Relaxed surfaces of PtSSe (R3m)

Miller indices refer to the conventional cell with roughly a = 3.6 Å, c = 16.7 Å. A slab's termination, or an adsorbate's site, needn't be the most stable one. Unless it was free, the lattice is the bulk crystal's, which may come from another functional.

A (0001) slab (3 Pt, 3 S and 3 Se atoms), relaxed in r2SCAN+D4 with the first 3 atoms held:
9
Lattice="3.6135 0 0 -1.8068 3.1294 0 0 0 28.0808" pbc="T T F"
Se 0 2.086 12.758
Pt 1.807 1.043 14.103
S 0 0 15.322
Se 0 0 7.086
Pt 0 2.086 8.433
S 1.807 1.043 9.65
Se 1.807 1.043 18.447
Pt 0 0 19.79
S 0 2.086 21.011

A (11-20) slab (9 Pt, 9 S and 9 Se atoms), relaxed in r2SCAN+D4:
27
Lattice="6.2588 0 0 2.0863 5.6484 0 0 0 28.674" pbc="T T F"
Se 6.502 4.756 7
S 2.172 1.34 7.184
Pt 6.389 0.502 7.405
Se 3.091 4.359 8.753
Pt 3.125 0.022 8.93
S 5.095 1.282 9.121
Se 6.22 4.158 10.667
Pt 2.045 5.522 10.732
S 2.036 1.091 10.802
Se 3.092 4.098 12.486
Pt 5.177 5.44 12.533
S 5.175 1.002 12.568
S 2.042 0.994 14.337
Se 6.217 4.064 14.337
Pt 2.051 5.41 14.337
S 5.175 1.002 16.106
Pt 5.177 5.44 16.141
Se 3.092 4.098 16.188
S 2.036 1.091 17.872
Pt 2.045 5.522 17.942
Se 6.22 4.158 18.007
S 5.095 1.282 19.553
Pt 3.125 0.022 19.744
Se 3.091 4.359 19.921
Pt 6.389 0.502 21.269
S 2.172 1.34 21.49
Se 6.502 4.756 21.674

A (1 0 -1 10) slab (10 Pt, 10 S and 10 Se atoms), relaxed in r2SCAN+D4 with the first 12 atoms held:
30
Lattice="3.6135 0 0 0 11.8624 0 0 0 28.8921" pbc="T T F"
S 1.807 2.348 11.58
Pt 0 0.85 12.155
Se 1.807 11.155 12.841
S 0 5.1 13.07
Pt 1.807 3.602 13.646
Se 0 2.044 14.332
S 1.807 7.851 14.56
Pt 0 6.354 15.136
Se 1.807 4.796 15.822
S 0 10.603 16.051
Pt 1.807 9.106 16.626
Se 0 7.548 17.312
S 0 5.962 7.151
Pt 1.807 4.473 7.719
Se 0 2.894 8.067
S 1.807 8.658 8.655
Pt 0 7.167 9.248
Se 1.807 5.591 9.867
S 0 11.439 10.097
Pt 1.807 9.943 10.691
Se 0 8.396 11.414
S 1.807 1.468 17.511
Pt 0 11.849 18.112
Se 1.807 10.298 18.809
S 0 4.203 18.926
Pt 1.807 2.763 19.544
Se 0 1.222 20.281
S 1.807 7.01 20.326
Pt 0 5.61 20.78
Se 1.807 4.131 21.661

A (01-18) slab (9 Pt, 9 S and 9 Se atoms), relaxed in r2SCAN+D4 with the first 15 atoms held:
27
Lattice="3.6135 0 0 0 10.0769 0 0 0 31.5457" pbc="T T F"
S 1.807 9.601 12.157
Pt 1.807 7.19 12.317
Se 1.807 4.709 12.372
S 0 7.01 13.911
Se 0 2.117 14.126
Pt 0 4.599 14.071
S 1.807 4.418 15.665
Pt 1.807 2.007 15.825
Se 1.807 9.602 15.881
S 0 1.827 17.419
Se 0 7.011 17.635
Pt 0 9.493 17.579
S 1.807 9.312 19.173
Pt 1.807 6.901 19.333
Se 1.807 4.419 19.389
Se 0 3.256 7.655
Se 1.807 0.052 8.911
Pt 1.807 2.509 9.077
S 0 2.141 10.61
Se 0 7.308 10.598
Pt 0 9.822 10.585
S 0 6.741 20.923
Pt 0 4.327 21.095
Se 0 1.815 21.296
S 1.807 4.181 22.656
Pt 1.807 1.9 23.022
S 0 1.657 24.47
